Relaxed structures from a DFT study of the aqueous equilibrium [Ga(H2O)6]³⁺ + C4H4O5²⁻ ⇌ [Ga(C4H4O5)(H2O)3]⁺ + 3 H2O; ligand, in any protonation state: L-malate

They can include metastable forms and fragments. Learned potentials proposed many of the starting structures.

A dissolved species (4 C, 1 Ga, 12 H and 9 O atoms, charge +1, singlet), relaxed in B3LYP-D4 in a continuum of water:
26
pbc="F F F"
Ga -0.631 -0.792 0.813
O 0.202 0.882 0.666
C -0.162 1.567 -0.503
C 1.051 2.135 -1.242
C 1.987 1.132 -1.861
O 1.864 -0.086 -1.844
O 3.008 1.716 -2.482
C -1.063 0.711 -1.422
O -1.458 -0.417 -0.923
O -1.404 1.12 -2.536
H -0.796 2.441 -0.251
H 1.642 2.752 -0.547
H 0.729 2.815 -2.047
O 0.944 -1.79 -0.007
O 0.169 -1.307 2.611
O -1.611 -2.571 0.846
O -2.253 -0.044 1.866
H 1.31 -1.206 -0.724
H 3.595 1.039 -2.871
H 0.734 -2.646 -0.416
H 1.134 -1.434 2.603
H -0.023 -0.693 3.342
H -2.462 -2.581 0.372
H -1.779 -2.961 1.722
H -2.646 -0.604 2.557
H -2.083 0.821 2.277

A dissolved species (4 C, 1 Ga, 10 H and 8 O atoms, charge +1, singlet), relaxed in B3LYP-D4 in a continuum of water:
23
pbc="F F F"
Ga 0.821 0.047 -0.415
O -0.021 -0.448 1.395
C -1.334 -0.96 1.061
C -2.305 0.181 0.756
C -1.904 1.187 -0.323
O -0.687 1.194 -0.788
O -2.743 2.002 -0.711
C -1.125 -1.884 -0.149
O -0.101 -1.599 -0.892
O -1.918 -2.792 -0.375
H -1.707 -1.556 1.903
H -2.462 0.762 1.681
H -3.285 -0.239 0.486
O 2.52 -0.973 -0.021
O 1.778 1.598 0.439
O 1.534 0.334 -2.259
H -0.069 0.237 2.087
H 2.446 -1.935 -0.147
H 2.907 -0.841 0.863
H 2.717 1.729 0.217
H 1.337 2.457 0.316
H 1.106 1.041 -2.775
H 2.495 0.458 -2.352

A dissolved species (4 C, 1 Ga, 14 H and 10 O atoms, charge +1, singlet), relaxed in B3LYP-D4 in a continuum of water:
29
pbc="F F F"
Ga 1.244 0.531 0.548
O -3.862 -0.275 -0.063
C -2.611 -0.94 -0.21
C -2.221 -0.927 -1.687
C -0.776 -1.368 -1.903
O -0.063 -0.735 -2.735
O -0.344 -2.33 -1.197
C -1.552 -0.278 0.694
O -0.626 0.386 0.086
O -1.612 -0.419 1.925
H -2.696 -1.979 0.148
H -2.888 -1.615 -2.232
H -2.359 0.079 -2.105
O 1.101 2.555 0.663
O 1.467 -1.455 0.448
O 3.191 0.699 1.028
O 0.833 0.373 2.512
O 1.746 0.633 -1.393
H -4.226 -0.475 0.813
H 1.863 3.069 0.341
H 0.31 2.936 0.242
H 2.373 -1.751 0.263
H 0.854 -1.899 -0.229
H 3.402 1.136 1.872
H 3.772 1.093 0.353
H 0.92 1.204 3.011
H -0.136 0.11 2.55
H 1.781 1.534 -1.758
H 1.115 0.105 -1.983

A dissolved species (4 C, 1 Ga, 12 H and 9 O atoms, charge +1, singlet), relaxed in B3LYP-D4 in a continuum of water:
26
pbc="F F F"
Ga 0.689 -1.478 -0.526
O -0.772 0.016 -0.493
C -0.293 1.354 -0.715
C -0.801 2.359 0.307
C -0.264 2.236 1.709
O -0.669 3.233 2.485
O 0.462 1.345 2.127
C 1.239 1.292 -0.837
O 1.768 0.116 -0.838
O 1.872 2.339 -0.969
H -0.662 1.676 -1.701
H -0.575 3.374 -0.052
H -1.902 2.305 0.363
O 2.021 -2.741 -0.727
O -0.868 -2.777 -0.172
O 0.926 -1.193 1.477
O 0.115 -1.562 -2.526
H -0.32 3.117 3.39
H -1.512 -0.038 0.134
H 1.656 -3.635 -0.793
H -1.732 -2.52 -0.539
H -1.032 -3.031 0.753
H 0.716 -0.259 1.748
H 0.456 -1.784 2.089
H -0.808 -1.333 -2.727
H 0.292 -2.41 -2.968

A dissolved species with 12 outer waters (4 C, 1 Ga, 36 H and 21 O atoms, charge +1, singlet), relaxed in B3LYP-D4 in a continuum of water:
62
pbc="F F F"
Ga -0.308 0.078 0.787
O 0.86 1.505 0.244
C 0.328 2.324 -0.769
C 1.354 2.649 -1.853
C 1.824 1.483 -2.687
O 1.398 0.334 -2.594
O 2.745 1.822 -3.566
C -0.978 1.741 -1.337
O -1.481 0.757 -0.669
O -1.51 2.236 -2.339
H 0.016 3.297 -0.339
H 2.239 3.111 -1.389
H 0.95 3.403 -2.546
O 0.575 -1.209 -0.546
O 0.871 -0.551 2.28
O -1.557 -1.429 1.127
O -1.307 1.267 2.103
H 0.985 -0.647 -1.251
H 3.051 1.026 -4.112
H -0.11 -1.762 -1.036
H 1.811 -0.836 2.079
H 0.906 0.097 3.039
H -2.549 -1.393 1.062
H -1.258 -2.156 1.728
H -2.285 1.103 2.255
H -0.865 1.391 2.972
O 3.287 -1.513 1.765
H 2.93 -2.362 1.397
H 3.809 -1.748 2.547
O 3.615 -0.165 -5.056
H 3.115 -0.982 -4.895
H 4.533 -0.391 -4.836
O -4.184 -1.268 0.717
H -4.73 -2.052 0.884
H -4.098 -1.181 -0.266
O 1.795 3.051 2.221
H 2.761 3.005 2.165
H 1.467 2.474 1.474
O -0.193 -3.15 2.661
H -0.489 -3.605 3.464
H 0.28 -2.349 2.959
O -3.677 1.117 -3.66
H -2.903 1.532 -3.205
H -3.383 0.971 -4.572
O -3.29 -0.898 -1.794
H -3.614 -0.383 -2.567
H -2.65 -0.269 -1.379
O 1.817 -3.492 0.625
H 1.44 -2.758 0.098
H 1.156 -3.617 1.335
O -3.912 0.926 2.353
H -4.209 0.695 3.247
H -4.13 0.142 1.797
O 0.643 1.438 4.007
H 0.853 1.526 4.948
H 1.162 2.129 3.512
O -1.16 -2.628 -1.956
H -1.997 -2.103 -1.98
H -1.396 -3.466 -1.53
O 3.521 0.759 0.097
H 2.571 1.02 0.125
H 3.556 -0.045 0.651

A dissolved species with 12 outer waters (4 C, 1 Ga, 34 H and 20 O atoms, charge +1, singlet), relaxed in B3LYP-D4 in a continuum of water:
59
pbc="F F F"
Ga 0.902 -0.672 0.961
O 0.347 -0.81 2.921
C -0.668 -1.829 2.98
C -2.036 -1.277 2.562
C -2.071 -0.495 1.257
O -0.998 -0.295 0.587
O -3.166 -0.038 0.864
C -0.215 -2.969 2.054
O 0.568 -2.614 1.086
O -0.62 -4.115 2.236
H -0.728 -2.222 4.003
H -2.413 -0.606 3.348
H -2.761 -2.101 2.489
O 2.854 -1.009 1.295
O 1.349 1.242 1.202
O 1.115 -0.666 -0.999
H 0.013 0.069 3.316
H 3.139 -1.894 0.927
H 3.419 -0.308 0.886
H 2.127 1.531 0.67
H 0.607 1.918 1.163
H 0.632 0.108 -1.424
H 2.043 -0.671 -1.388
O -2.319 2.109 -0.663
H -3.035 2.692 -1.011
H -2.755 1.335 -0.232
O -0.705 2.847 1.365
H -1.345 2.668 0.623
H -0.566 3.805 1.384
O -4.312 3.745 -1.626
H -4.291 4.634 -1.237
H -4.252 3.898 -2.583
O 3.459 -0.516 -2.177
H 3.195 -0.419 -3.135
H 4.041 -1.29 -2.131
O -0.584 1.447 3.793
H -0.707 1.996 2.984
H 0.045 1.939 4.343
O 3.134 -3.491 0.387
H 3.291 -3.571 -0.566
H 2.162 -3.537 0.49
O 3.754 1.187 -0.055
H 4.56 1.718 0.024
H 3.783 0.749 -0.937
O 2.554 -0.31 -4.687
H 2.719 0.542 -5.119
H 1.566 -0.367 -4.586
O -0.141 -0.509 -4.273
H -0.222 -1.337 -3.747
H -0.261 0.199 -3.604
O -5.449 -0.099 2.415
H -4.622 -0.079 1.878
H -5.619 0.829 2.635
O -0.185 1.325 -2.145
H 0.364 2.116 -2.256
H -0.988 1.621 -1.64
O -0.266 -2.657 -2.448
H 0.324 -3.402 -2.636
H 0.235 -2.093 -1.822
